Relaxed point defects in GaSe (P-3m1)

Each is one defect in a periodic cell, named by the atoms that it adds and removes. Nearby atoms may have rearranged, and its site needn't be the most stable one. Unless it was free, the lattice is the bulk crystal's, which may come from another functional.

One Ga vacancy (Ga23Se24, charge -1), relaxed in r2SCAN+rVV10:
47
Lattice="7.5384 0 -7.9959 -3.7692 6.5285 -7.9959 3.7692 6.5285 7.9959" pbc="T T T"
Se 5.664 7.582 -10.451
Se 3.731 4.355 -10.449
Se 1.908 7.637 -10.449
Ga 3.772 6.526 -9.264
Ga 5.594 3.309 -9.224
Ga 0.076 6.562 -9.219
Ga 5.651 9.716 -9.224
Ga 1.896 3.247 -6.801
Ga 5.629 3.317 -6.83
Ga 0.055 6.523 -6.826
Ga 3.764 6.526 -6.808
Ga 7.552 6.546 -6.8
Ga 5.619 9.745 -6.831
Ga 1.866 9.796 -6.802
Se 5.831 12.073 -6.158
Se 7.534 1.978 -6.141
Se -2.06 5.544 -6.145
Se 3.774 2.157 -5.662
Se -0.015 8.717 -5.663
Se 7.551 8.715 -5.657
Se 1.897 5.418 -5.627
Se 5.667 5.469 -5.635
Se 3.745 8.703 -5.633
Se -0.013 4.337 -2.388
Se 7.555 4.341 -2.385
Se 3.797 4.356 -2.421
Se 1.873 7.585 -2.417
Se 5.64 7.638 -2.425
Se 3.766 10.901 -2.386
Se 1.709 0.985 -1.897
Se 9.598 7.515 -1.914
Se 0.006 11.074 -1.911
Ga 1.926 3.312 -1.22
Ga 5.673 3.264 -1.247
Ga -0.008 6.506 -1.247
Ga 3.775 6.53 -1.241
Ga 7.484 6.537 -1.226
Ga 1.913 9.736 -1.221
Ga 5.64 9.806 -1.246
Ga 1.888 3.335 1.174
Ga 3.766 6.53 1.215
Ga 7.465 6.5 1.166
Ga 1.938 9.747 1.173
Se 5.634 5.424 2.398
Se 1.878 5.469 2.403
Se 3.801 8.702 2.398
Ga 3.768 6.526 7.963

One Ga vacancy (Ga23Se24, charge -3), relaxed in r2SCAN+rVV10:
47
Lattice="7.5384 0 -7.9959 -3.7692 6.5285 -7.9959 3.7692 6.5285 7.9959" pbc="T T T"
Se 3.74 4.365 -10.405
Se 1.916 7.634 -10.406
Se 5.662 7.585 -10.391
Ga 3.772 6.527 -9.254
Ga 5.616 3.224 -9.243
Ga 0.003 6.583 -9.23
Ga 5.714 9.787 -9.238
Ga 1.904 3.243 -6.811
Ga 5.701 3.261 -6.827
Ga -0.018 6.482 -6.815
Ga 3.765 6.523 -6.83
Ga 7.548 6.561 -6.809
Ga 1.85 9.789 -6.811
Ga 5.625 9.846 -6.819
Se 7.537 2.154 -5.779
Se -1.896 5.453 -5.772
Se 3.785 2.167 -5.682
Se 1.916 5.42 -5.667
Se 5.659 5.47 -5.682
Se -0.014 8.696 -5.678
Se 3.74 8.689 -5.685
Se 7.536 8.73 -5.68
Se 5.645 11.969 -5.736
Se 0.004 4.324 -2.365
Se 3.801 4.365 -2.382
Se 7.556 4.362 -2.367
Se 1.884 7.585 -2.379
Se 5.627 7.628 -2.371
Se 3.752 10.893 -2.363
Se 1.869 1.075 -2.253
Se 9.429 7.61 -2.298
Se 0.005 10.886 -2.302
Ga 1.923 3.228 -1.22
Ga 5.686 3.271 -1.242
Ga 0.002 6.494 -1.24
Ga 3.768 6.526 -1.225
Ga 7.567 6.574 -1.225
Ga 1.836 9.79 -1.229
Ga 5.636 9.814 -1.242
Ga 1.832 3.279 1.196
Ga 3.761 6.529 1.2
Ga 7.553 6.473 1.193
Ga 1.917 9.836 1.188
Se 5.621 5.428 2.348
Se 3.796 8.694 2.345
Se 1.88 5.476 2.356
Ga 3.761 6.522 7.928

One Ga vacancy (Ga23Se24, charge -2, atomic moments summing to 0.7 μB), relaxed in r2SCAN+rVV10:
47
Lattice="7.5384 0 -7.9959 -3.7692 6.5285 -7.9959 3.7692 6.5285 7.9959" pbc="T T T"
Se 3.73 4.362 -10.433
Se 1.915 7.642 -10.432
Se 5.666 7.574 -10.43
Ga 3.772 6.527 -9.264
Ga 5.598 3.277 -9.232
Ga 0.051 6.571 -9.225
Ga 5.675 9.736 -9.231
Ga 1.901 3.242 -6.804
Ga 5.659 3.302 -6.826
Ga 0.031 6.501 -6.82
Ga 3.766 6.526 -6.819
Ga 7.548 6.557 -6.803
Ga 1.854 9.79 -6.803
Ga 5.612 9.78 -6.826
Se 7.535 2.053 -5.989
Se -1.99 5.507 -5.987
Se 5.76 12.03 -5.992
Se 3.78 2.16 -5.671
Se -0.018 8.705 -5.668
Se 7.547 8.725 -5.67
Se 1.913 5.416 -5.643
Se 5.662 5.477 -5.649
Se 3.734 8.692 -5.649
Se -0.007 4.331 -2.378
Se 3.806 4.363 -2.405
Se 7.559 4.352 -2.378
Se 1.88 7.577 -2.405
Se 5.625 7.64 -2.408
Se 3.757 10.895 -2.376
Se 1.783 1.025 -2.051
Se 9.525 7.553 -2.067
Se 0.002 10.998 -2.069
Ga 1.931 3.28 -1.223
Ga 5.684 3.271 -1.244
Ga -0.002 6.498 -1.245
Ga 3.773 6.527 -1.233
Ga 7.507 6.557 -1.228
Ga 1.876 9.75 -1.226
Ga 5.635 9.812 -1.245
Ga 1.864 3.318 1.183
Ga 3.765 6.529 1.212
Ga 7.497 6.484 1.178
Ga 1.937 9.783 1.179
Se 5.625 5.42 2.381
Se 1.876 5.478 2.385
Se 3.804 8.695 2.381
Ga 3.772 6.53 7.953

One Se vacancy (Ga24Se23, charge -2), loosely relaxed in r2SCAN+rVV10:
47
Lattice="7.5384 0 -7.9959 -3.7692 6.5285 -7.9959 3.7692 6.5285 7.9959" pbc="T T T"
Ga 4.078 6.8 -14.743
Se 3.743 4.361 -10.401
Se 1.875 7.635 -10.367
Se 5.62 7.628 -10.379
Ga 5.638 3.31 -9.151
Ga -0.03 6.535 -9.224
Ga 3.751 6.524 -9.227
Ga 5.664 9.81 -9.234
Ga 2.011 3.264 -6.774
Ga 7.556 6.526 -6.785
Ga 0.012 6.564 -6.788
Ga 3.803 6.594 -6.806
Ga 1.795 9.795 -6.751
Ga 5.711 9.92 -6.802
Ga 6.055 3.397 -6.703
Se 3.966 2.242 -5.685
Se 1.934 5.476 -5.679
Se -0.164 8.734 -5.732
Se 7.571 8.74 -5.687
Se 3.779 8.793 -5.679
Se 5.806 12.115 -5.694
Se -1.776 5.367 -5.625
Se 5.635 5.584 -5.594
Se 1.894 1.051 -2.438
Se 7.499 4.347 -2.351
Se -0.03 4.364 -2.426
Se 1.886 7.587 -2.363
Se 0.001 10.836 -2.446
Se 3.781 10.862 -2.367
Se 5.632 7.6 -2.326
Se 9.438 7.622 -2.345
Se 3.64 4.284 -2.201
Ga 5.616 3.259 -1.167
Ga -0.026 6.496 -1.228
Ga 3.744 6.503 -1.155
Ga 7.563 6.543 -1.212
Ga 1.874 9.778 -1.248
Ga 5.674 9.798 -1.203
Ga 1.687 3.147 -1.049
Ga 7.622 6.581 1.212
Ga 1.94 9.795 1.178
Ga 0.969 2.724 1.29
Ga 3.72 6.461 1.258
Se 1.82 5.309 2.27
Se 5.695 5.465 2.349
Se 3.83 8.682 2.319
Ga 3.81 6.465 6.807

One Se vacancy (Ga24Se23, charge -4), relaxed in r2SCAN+rVV10:
47
Lattice="7.5384 0 -7.9959 -3.7692 6.5285 -7.9959 3.7692 6.5285 7.9959" pbc="T T T"
Ga 3.749 7.155 -14.529
Se 3.796 4.336 -10.378
Se 1.883 7.618 -10.394
Se 5.643 7.623 -10.385
Ga 3.763 6.5 -9.244
Ga -0.065 6.576 -9.236
Ga 5.693 9.817 -9.249
Ga 5.723 3.237 -8.992
Ga 1.919 3.246 -6.816
Ga 3.795 6.506 -6.819
Ga 7.518 6.485 -6.8
Ga -0.047 6.552 -6.798
Ga 1.827 9.772 -6.831
Ga 5.653 9.855 -6.826
Ga 6.211 2.934 -6.466
Se 3.73 2.183 -5.657
Se -1.894 5.439 -5.68
Se 1.882 5.436 -5.707
Se 5.628 5.476 -5.669
Se 0.035 8.697 -5.662
Se 3.768 8.717 -5.741
Se 7.52 8.715 -5.714
Se 5.625 11.943 -5.637
Se 1.866 1.089 -2.414
Se 0.013 4.338 -2.411
Se 3.776 4.362 -2.419
Se 7.544 4.354 -2.379
Se 1.889 7.605 -2.363
Se 5.674 7.622 -2.353
Se 9.437 7.633 -2.419
Se 0.006 10.876 -2.431
Se 3.761 10.885 -2.361
Ga 5.626 3.282 -1.257
Ga -0.007 6.456 -1.243
Ga 3.785 6.498 -1.236
Ga 7.627 6.569 -1.224
Ga 1.85 9.803 -1.235
Ga 5.683 9.82 -1.235
Ga 1.87 3.246 -1.019
Ga 3.716 6.508 1.181
Ga 7.585 6.561 1.217
Ga 1.865 9.847 1.187
Ga 1.338 2.931 1.477
Se 5.639 5.435 2.268
Se 1.883 5.469 2.314
Se 3.763 8.718 2.27
Ga 3.763 6.551 6.963

One Se vacancy (Ga24Se23, charge +1, atomic moments summing to 0.6 μB), relaxed in r2SCAN+rVV10:
47
Lattice="7.5384 0 -7.9959 -3.7692 6.5285 -7.9959 3.7692 6.5285 7.9959" pbc="T T T"
Ga 3.798 6.78 -14.812
Se 1.904 7.615 -10.361
Se 3.775 4.355 -10.296
Se 5.638 7.639 -10.346
Ga 5.712 3.25 -9.294
Ga 0.03 6.52 -9.212
Ga 3.776 6.55 -9.17
Ga 5.63 9.796 -9.168
Ga 5.871 3.183 -6.837
Ga -0.002 6.527 -6.782
Ga 7.526 6.523 -6.779
Ga 1.843 9.788 -6.766
Ga 1.926 3.267 -6.746
Ga 3.78 6.523 -6.743
Ga 5.663 9.827 -6.738
Se 3.9 2.175 -5.683
Se -1.932 5.521 -5.658
Se -0.148 8.718 -5.699
Se 5.721 12.079 -5.675
Se 1.882 5.45 -5.606
Se 5.692 5.361 -5.644
Se 3.746 8.728 -5.595
Se 7.543 8.699 -5.615
Se 1.922 1.076 -2.418
Se 7.53 4.322 -2.365
Se -0.002 4.397 -2.441
Se 1.877 7.636 -2.354
Se 9.395 7.601 -2.413
Se 3.759 4.353 -2.314
Se 5.639 7.615 -2.348
Se 0.003 10.893 -2.268
Se 3.782 10.87 -2.348
Ga 1.835 3.251 -1.285
Ga 5.652 3.245 -1.196
Ga 3.749 6.543 -1.198
Ga 7.517 6.501 -1.228
Ga -0.01 6.551 -1.216
Ga 1.916 9.792 -1.173
Ga 5.653 9.78 -1.18
Ga 1.591 3.104 1.162
Ga 3.743 6.494 1.23
Ga 7.55 6.528 1.2
Ga 1.886 9.809 1.257
Se 1.822 5.317 2.304
Se 5.658 5.443 2.361
Se 3.786 8.677 2.395
Ga 3.779 6.602 6.709

One Se vacancy (Ga24Se23, charge -3, atomic moments summing to 0.6 μB), loosely relaxed in r2SCAN+rVV10:
47
Lattice="7.5384 0 -7.9959 -3.7692 6.5285 -7.9959 3.7692 6.5285 7.9959" pbc="T T T"
Ga 3.948 6.842 -14.751
Se 3.712 4.385 -10.467
Se 1.873 7.645 -10.366
Se 5.637 7.618 -10.394
Ga 3.756 6.519 -9.254
Ga 5.672 9.81 -9.265
Ga 5.595 3.317 -9.15
Ga -0.045 6.541 -9.228
Ga 1.996 3.272 -6.812
Ga 7.595 6.531 -6.779
Ga 0.042 6.597 -6.796
Ga 3.815 6.561 -6.826
Ga 5.714 9.902 -6.833
Ga 6.007 3.262 -6.716
Ga 1.869 9.757 -6.748
Se 3.883 2.217 -5.676
Se -1.789 5.412 -5.691
Se 1.947 5.452 -5.693
Se 5.656 5.546 -5.653
Se 0.003 8.719 -5.689
Se 3.853 8.754 -5.691
Se 7.57 8.766 -5.703
Se 5.743 12.063 -5.697
Se -0.001 10.805 -2.499
Se 1.875 1.073 -2.402
Se -0.027 4.347 -2.39
Se 7.515 4.365 -2.377
Se 1.898 7.577 -2.354
Se 5.646 7.599 -2.351
Se 9.442 7.631 -2.37
Se 3.772 10.865 -2.384
Se 3.625 4.268 -2.112
Ga 1.862 9.782 -1.269
Ga 5.648 3.274 -1.161
Ga -0.02 6.48 -1.219
Ga 7.585 6.558 -1.227
Ga 5.682 9.806 -1.244
Ga 3.768 6.51 -1.146
Ga 1.622 3.118 -0.87
Ga 7.599 6.573 1.201
Ga 1.933 9.825 1.157
Ga 3.727 6.535 1.259
Ga 0.896 2.697 1.542
Se 1.888 5.441 2.312
Se 5.688 5.458 2.312
Se 3.837 8.758 2.31
Ga 3.794 6.437 6.811

One interstitial Ga atom (Ga25Se24, charge +3), relaxed in r2SCAN+rVV10:
49
Lattice="7.5384 0 -7.9959 -3.7692 6.5285 -7.9959 3.7692 6.5285 7.9959" pbc="T T T"
Ga 3.718 6.542 -15.162
Ga 3.773 6.527 -12.001
Se 3.766 4.453 -10.19
Se 2.003 7.562 -10.159
Se 5.598 7.563 -10.19
Ga 5.733 3.235 -9.225
Ga -0.054 6.477 -9.235
Ga 5.647 9.865 -9.221
Ga 3.822 6.516 -8.833
Ga 5.578 3.29 -6.781
Ga 0.054 6.571 -6.767
Ga 5.667 9.715 -6.785
Ga 1.927 9.803 -6.752
Ga 1.88 3.264 -6.723
Ga 7.542 6.464 -6.728
Ga 3.804 6.52 -6.452
Se 7.548 2.078 -5.812
Se -2.003 5.485 -5.844
Se 5.714 12.015 -5.812
Se 0.02 8.721 -5.654
Se 3.77 2.18 -5.58
Se 7.527 8.668 -5.62
Se 1.824 5.423 -5.537
Se 5.719 5.371 -5.484
Se 3.785 8.777 -5.524
Se 1.952 1.105 -2.469
Se 9.367 7.68 -2.521
Se -0.009 10.804 -2.481
Se 0.005 4.342 -2.426
Se 3.799 4.355 -2.372
Se 7.554 4.385 -2.385
Se 1.859 7.593 -2.366
Se 5.63 7.645 -2.395
Se 3.757 10.857 -2.351
Ga 1.894 3.261 -1.278
Ga 7.543 6.59 -1.275
Ga 1.848 9.776 -1.25
Ga 5.693 3.347 -1.204
Ga 0.059 6.439 -1.166
Ga 3.772 6.536 -1.222
Ga 5.609 9.761 -1.171
Ga 1.94 3.293 1.163
Ga 3.771 6.516 1.209
Ga 7.487 6.613 1.156
Ga 1.854 9.698 1.197
Se 1.915 5.407 2.387
Se 5.684 5.46 2.355
Se 3.748 8.694 2.367
Ga 3.744 6.532 6.445

One interstitial Ga atom (Ga25Se24, charge -1), relaxed in r2SCAN+rVV10:
49
Lattice="7.5384 0 -7.9959 -3.7692 6.5285 -7.9959 3.7692 6.5285 7.9959" pbc="T T T"
Ga 3.635 6.471 -14.98
Ga 4.744 7.074 -12.072
Se 3.792 4.47 -10.416
Se 2.003 7.715 -10.319
Se 5.761 7.653 -9.689
Ga 5.681 3.344 -9.316
Ga 5.691 10.083 -9.198
Ga 0.132 6.676 -9.137
Ga 3.66 6.504 -9.003
Ga 5.475 3.329 -6.935
Ga 1.84 3.28 -6.812
Ga 1.565 9.617 -6.784
Ga 5.521 9.862 -6.786
Ga 7.618 6.462 -6.682
Ga 0.012 6.629 -6.707
Ga 3.686 6.537 -6.608
Se 7.396 2.213 -5.953
Se -1.954 5.279 -5.98
Se 3.723 2.142 -5.745
Se 7.487 8.708 -5.713
Se 5.652 5.407 -5.646
Se 3.733 8.737 -5.593
Se 5.609 12.029 -5.634
Se 1.81 5.39 -5.531
Se -0.514 8.398 -5.119
Se 7.786 4.457 -2.721
Se 1.96 7.582 -2.473
Se 9.478 7.722 -2.496
Se 0.095 10.897 -2.474
Se 3.915 4.362 -2.393
Se 5.714 7.673 -2.401
Se 2.001 1.155 -2.336
Se 0.136 4.366 -2.306
Se 3.827 10.989 -2.326
Ga 7.637 6.511 -1.366
Ga 3.851 6.525 -1.27
Ga 1.947 9.762 -1.343
Ga 5.708 9.847 -1.238
Ga 2.116 3.301 -1.14
Ga 6.02 3.487 -1.144
Ga 0.287 6.465 -1.078
Ga 1.845 9.586 1.041
Ga 7.483 6.431 1.084
Ga 3.814 6.497 1.165
Ga 2.002 3.229 1.29
Se 5.664 5.445 2.326
Se 3.736 8.687 2.299
Se 1.995 5.421 2.433
Ga 3.809 6.571 6.613

One interstitial Ga atom (Ga25Se24, charge -3), loosely relaxed in r2SCAN+rVV10:
49
Lattice="7.5384 0 -7.9959 -3.7692 6.5285 -7.9959 3.7692 6.5285 7.9959" pbc="T T T"
Ga 3.409 6.803 -15.031
Se 2.071 7.792 -10.638
Se 5.723 7.655 -10.367
Se 3.661 4.413 -10.265
Ga 0.233 6.719 -9.396
Ga 5.623 3.29 -9.265
Ga 3.767 6.657 -9.262
Ga 5.701 9.847 -9.233
Ga -1.885 6.071 -6.982
Ga 0.379 6.767 -6.994
Ga 5.615 3.294 -6.855
Ga 7.598 6.494 -6.776
Ga 3.739 6.59 -6.832
Ga 1.918 9.811 -6.831
Ga 5.667 9.79 -6.819
Ga 1.805 3.236 -6.715
Se 3.764 2.193 -5.663
Se 5.607 5.457 -5.735
Se 5.624 11.98 -5.7
Se 7.391 2.278 -5.588
Se 1.919 5.449 -5.643
Se 3.788 8.747 -5.645
Se 7.351 8.606 -5.539
Se 0.214 8.758 -5.506
Se -1.879 5.019 -4.826
Se 9.226 7.81 -2.684
Se 1.92 1.096 -2.455
Se 7.573 4.443 -2.385
Se 3.755 4.381 -2.264
Se 1.898 7.718 -2.323
Se 5.57 7.662 -2.336
Se 0.055 10.968 -2.274
Se 0.088 4.344 -2.205
Se 3.729 10.945 -2.239
Ga 5.701 3.301 -1.265
Ga 7.548 6.655 -1.301
Ga 0.124 6.626 -1.185
Ga 3.661 6.629 -1.157
Ga 1.943 3.197 -1.064
Ga 5.569 9.815 -1.124
Ga 1.88 10.692 -0.557
Ga 1.937 2.102 1.087
Ga 7.552 6.574 1.13
Ga 3.682 6.493 1.249
Ga 1.875 9.685 1.669
Se 1.869 5.363 2.303
Se 5.698 5.465 2.253
Se 3.883 8.561 2.548
Ga 3.546 6.754 6.548

One interstitial Ga atom (Ga25Se24, charge -2, atomic moments summing to 0.6 μB), relaxed in r2SCAN+rVV10:
49
Lattice="7.5384 0 -7.9959 -3.7692 6.5285 -7.9959 3.7692 6.5285 7.9959" pbc="T T T"
Ga 3.538 6.687 -14.992
Se 2.033 7.753 -10.649
Se 5.693 7.662 -10.382
Se 3.627 4.375 -10.206
Ga 5.623 3.257 -9.268
Ga 3.743 6.64 -9.27
Ga 0.232 6.7 -9.328
Ga 5.694 9.851 -9.237
Ga 5.642 3.256 -6.852
Ga 0.268 6.708 -6.943
Ga 1.893 9.797 -6.853
Ga 3.721 6.595 -6.844
Ga 7.549 6.557 -6.839
Ga 5.662 9.833 -6.821
Ga 1.819 3.272 -6.669
Ga -1.866 5.81 -6.675
Se 5.633 5.463 -5.779
Se 7.508 2.243 -5.663
Se 3.77 8.757 -5.67
Se 5.632 12.009 -5.668
Se 3.784 2.187 -5.639
Se 1.925 5.498 -5.61
Se 7.42 8.648 -5.598
Se 0.107 8.773 -5.569
Se -1.92 4.942 -4.489
Se 9.273 7.766 -2.677
Se 3.782 4.387 -2.357
Se 7.573 4.436 -2.382
Se 1.896 7.659 -2.447
Se 1.919 1.119 -2.338
Se 5.594 7.69 -2.322
Se 0.052 10.939 -2.306
Se 0.095 4.333 -2.217
Se 3.715 10.933 -2.225
Ga 5.694 3.276 -1.294
Ga 0.071 6.596 -1.251
Ga 7.571 6.648 -1.295
Ga 3.708 6.581 -1.235
Ga 1.973 3.239 -1.124
Ga 5.545 9.825 -1.065
Ga 1.866 9.823 -0.932
Ga 7.581 6.58 1.136
Ga 3.733 6.562 1.179
Ga 1.951 3.225 1.268
Ga 1.862 9.857 1.598
Se 5.674 5.479 2.219
Se 1.877 5.448 2.343
Se 3.794 8.617 2.488
Ga 3.558 6.702 6.61

One interstitial Ga atom (Ga25Se24, charge -4, atomic moments summing to 0.6 μB), loosely relaxed in r2SCAN+rVV10:
49
Lattice="7.5384 0 -7.9959 -3.7692 6.5285 -7.9959 3.7692 6.5285 7.9959" pbc="T T T"
Ga 3.521 6.75 -15.051
Se 2.056 7.787 -10.622
Se 5.669 7.674 -10.347
Se 3.619 4.427 -10.237
Ga 5.6 3.287 -9.309
Ga 0.083 6.863 -9.311
Ga 3.698 6.66 -9.209
Ga 5.673 9.862 -9.236
Ga -1.7 6.093 -7.045
Ga 5.655 3.239 -6.891
Ga 0.647 6.695 -6.892
Ga 7.607 6.449 -6.817
Ga 3.66 6.538 -6.777
Ga 5.667 9.747 -6.823
Ga 1.904 9.758 -6.812
Ga 1.825 3.287 -6.602
Se 5.637 5.411 -5.791
Se 3.813 2.141 -5.68
Se 5.685 11.947 -5.725
Se 7.437 2.238 -5.633
Se 7.356 8.544 -5.564
Se 3.788 8.718 -5.631
Se 0.194 8.768 -5.46
Se 2.072 5.341 -5.309
Se -2.013 5.031 -4.878
Se 9.181 7.803 -2.722
Se 1.779 1.15 -2.609
Se 7.544 4.455 -2.373
Se 0.04 4.383 -2.256
Se 3.776 4.407 -2.254
Se 1.886 7.749 -2.317
Se 0.024 10.983 -2.283
Se 5.558 7.75 -2.237
Se 3.737 11.025 -2.247
Ga 7.543 6.668 -1.297
Ga 5.685 3.269 -1.244
Ga 0.085 6.646 -1.219
Ga 1.904 3.194 -1.148
Ga 3.647 6.653 -1.148
Ga 5.518 9.934 -1.027
Ga 1.88 10.709 -0.615
Ga 2.027 2.101 1.01
Ga 7.609 6.537 1.121
Ga 3.704 6.489 1.249
Ga 1.837 9.694 1.605
Se 5.728 5.454 2.228
Se 1.887 5.317 2.251
Se 3.828 8.573 2.538
Ga 3.526 6.795 6.51

One interstitial Se atom (Ga24Se25, charge +2), relaxed in r2SCAN+rVV10:
49
Lattice="7.5384 0 -7.9959 -3.7692 6.5285 -7.9959 3.7692 6.5285 7.9959" pbc="T T T"
Ga 3.654 6.56 -14.971
Se 5.19 7.04 -12.058
Se 1.929 7.646 -10.422
Se 3.754 4.396 -10.269
Se 5.651 7.594 -9.736
Ga 0.034 6.556 -9.312
Ga 5.685 3.269 -9.242
Ga 5.658 10.027 -9.159
Ga 3.542 6.472 -9
Ga 0.137 6.604 -6.894
Ga 1.85 3.29 -6.761
Ga 5.578 3.308 -6.8
Ga 1.939 9.835 -6.837
Ga 7.594 6.472 -6.67
Ga 5.648 9.826 -6.726
Ga 3.687 6.528 -6.599
Se -1.855 5.431 -6.013
Se 7.568 2.208 -5.779
Se 3.755 2.183 -5.659
Se 0.078 8.736 -5.699
Se 5.649 5.437 -5.604
Se 7.527 8.703 -5.632
Se 3.776 8.752 -5.594
Se 5.693 12.016 -5.622
Se 1.797 5.423 -5.524
Se 9.392 7.681 -2.474
Se 1.912 1.112 -2.441
Se 0.015 4.362 -2.383
Se 3.801 4.365 -2.428
Se 7.566 4.383 -2.434
Se 1.887 7.614 -2.391
Se 5.661 7.64 -2.361
Se 0.001 10.881 -2.445
Se 3.772 10.887 -2.406
Ga 1.935 3.271 -1.274
Ga 5.687 3.293 -1.265
Ga 7.568 6.559 -1.258
Ga 1.885 9.817 -1.298
Ga 3.792 6.518 -1.244
Ga 5.623 9.795 -1.198
Ga 0.23 6.409 -1.081
Ga 1.865 9.622 1.134
Ga 1.978 3.303 1.151
Ga 3.787 6.494 1.187
Ga 7.563 6.539 1.18
Se 5.693 5.462 2.331
Se 3.747 8.674 2.336
Se 1.957 5.398 2.425
Ga 3.748 6.583 6.605

One interstitial Se atom (Ga24Se25, charge -2), loosely relaxed in r2SCAN+rVV10:
49
Lattice="7.5384 0 -7.9959 -3.7692 6.5285 -7.9959 3.7692 6.5285 7.9959" pbc="T T T"
Ga 3.818 6.563 -14.878
Se 6.017 7.822 -10.865
Se 3.774 4.2 -10.708
Se 1.772 7.695 -10.726
Ga 0.057 6.583 -9.362
Ga 5.741 9.679 -9.375
Ga 5.58 3.415 -9.309
Ga 2.651 5.889 -9.046
Se 4.598 6.984 -8.287
Ga 1.921 3.329 -6.956
Ga 5.67 3.388 -6.861
Ga 7.518 6.535 -6.935
Ga 0.074 6.568 -6.928
Ga 2.024 9.766 -6.904
Ga 5.675 9.758 -6.919
Ga 3.893 6.592 -6.121
Se 3.783 2.226 -5.772
Se 7.573 2.22 -5.761
Se -1.832 5.463 -5.754
Se 0.091 8.756 -5.788
Se 5.708 12.001 -5.767
Se 7.581 8.699 -5.747
Se 1.828 5.41 -5.562
Se 5.895 5.37 -5.395
Se 3.834 8.941 -5.42
Se 1.846 1.134 -2.473
Se 5.693 7.557 -2.457
Se 3.737 10.91 -2.477
Se 3.829 4.344 -2.371
Se 7.625 4.328 -2.434
Se 0.005 4.388 -2.438
Se 1.992 7.611 -2.432
Se 9.45 7.68 -2.378
Se 0.054 10.971 -2.44
Ga -0.058 6.623 -1.4
Ga 5.687 9.831 -1.394
Ga 5.774 3.131 -1.349
Ga 1.891 3.282 -1.313
Ga 3.839 6.535 -1.288
Ga 7.587 6.516 -1.312
Ga 1.9 9.805 -1.33
Ga 1.934 3.305 1.102
Ga 3.813 6.555 1.11
Ga 7.587 6.557 1.1
Ga 1.9 9.806 1.092
Se 1.939 5.476 2.245
Se 5.705 5.454 2.226
Se 3.806 8.741 2.236
Ga 3.805 6.579 6.707

One interstitial Se atom (Ga24Se25, charge -4), loosely relaxed in r2SCAN+rVV10:
49
Lattice="7.5384 0 -7.9959 -3.7692 6.5285 -7.9959 3.7692 6.5285 7.9959" pbc="T T T"
Ga 3.728 6.498 -14.955
Se 5.679 7.241 -10.942
Se 3.742 4.097 -10.661
Se 1.918 7.597 -10.51
Ga 3.9 6.338 -9.586
Ga 5.641 3.235 -9.361
Ga 0.125 6.602 -9.194
Ga 5.694 11 -9.003
Se 5.336 8.776 -8.144
Ga 3.429 6.613 -7.201
Ga 7.374 6.595 -6.998
Ga 1.898 3.252 -6.893
Ga 5.58 3.356 -6.933
Ga 2.373 8.85 -6.91
Ga 0.008 6.503 -6.781
Ga 5.556 9.673 -5.984
Se 5.439 5.57 -5.887
Se 3.781 2.169 -5.759
Se 7.498 2.209 -5.827
Se -1.954 5.358 -5.807
Se 1.819 5.308 -5.65
Se 0.081 8.679 -5.701
Se 5.671 12.094 -5.597
Se 7.709 8.557 -5.507
Se 3.677 8.96 -4.82
Se 7.444 4.434 -2.695
Se 0.151 10.899 -2.724
Se 1.84 7.543 -2.472
Se 9.503 7.596 -2.481
Se 2.011 1.076 -2.444
Se 0.071 4.238 -2.411
Se 5.63 7.578 -2.392
Se 3.854 4.278 -2.339
Se 3.786 10.934 -2.261
Ga -0.155 6.536 -1.444
Ga 1.78 9.754 -1.383
Ga 1.964 3.194 -1.263
Ga 3.73 6.479 -1.302
Ga 7.613 6.466 -1.331
Ga 5.693 9.749 -1.304
Ga 5.926 3.216 -1.201
Ga 1.784 9.729 1.044
Ga 1.968 3.22 1.136
Ga 3.773 6.475 1.095
Ga 7.5 6.471 1.098
Se 5.635 5.421 2.142
Se 1.808 5.426 2.167
Se 3.736 8.696 2.151
Ga 3.837 6.433 6.614

One interstitial Se atom (Ga24Se25, charge +1, atomic moments summing to 0.7 μB), relaxed in r2SCAN+rVV10:
49
Lattice="7.5384 0 -7.9959 -3.7692 6.5285 -7.9959 3.7692 6.5285 7.9959" pbc="T T T"
Ga 3.582 6.633 -14.966
Se 1.971 7.679 -10.475
Se 3.764 4.422 -10.359
Se 5.676 7.663 -9.742
Ga 0.075 6.587 -9.364
Ga 5.636 3.283 -9.237
Ga 3.594 6.501 -9.065
Ga 5.672 10.055 -9.118
Ga 0.17 6.6 -6.957
Ga 1.885 3.296 -6.787
Ga 5.616 3.293 -6.814
Ga 1.895 9.805 -6.8
Ga 3.689 6.516 -6.657
Ga 5.667 9.872 -6.707
Ga 7.604 6.499 -6.637
Se -1.904 5.438 -6.265
Se 7.517 2.204 -5.716
Se 0.005 8.68 -5.664
Se 3.753 2.197 -5.639
Se 5.64 5.442 -5.62
Se 3.775 8.741 -5.619
Se 7.536 8.733 -5.588
Se 5.669 12.048 -5.58
Se 1.795 5.421 -5.547
Se -1.884 6.558 -4.005
Se 9.373 7.698 -2.509
Se 1.896 1.133 -2.406
Se 3.787 4.372 -2.391
Se 7.542 4.404 -2.364
Se 1.863 7.582 -2.444
Se 0.002 10.895 -2.436
Se 3.764 10.892 -2.41
Se 0.021 4.366 -2.303
Se 5.631 7.639 -2.345
Ga 1.875 9.76 -1.319
Ga 1.926 3.278 -1.209
Ga 5.657 3.277 -1.242
Ga 3.741 6.537 -1.228
Ga 7.564 6.601 -1.244
Ga 5.643 9.823 -1.23
Ga 0.192 6.462 -1.046
Ga 1.862 9.58 1.091
Ga 1.901 3.287 1.213
Ga 3.748 6.503 1.208
Ga 7.564 6.561 1.192
Se 5.676 5.459 2.312
Se 3.765 8.7 2.326
Se 1.943 5.402 2.48
Ga 3.708 6.6 6.615
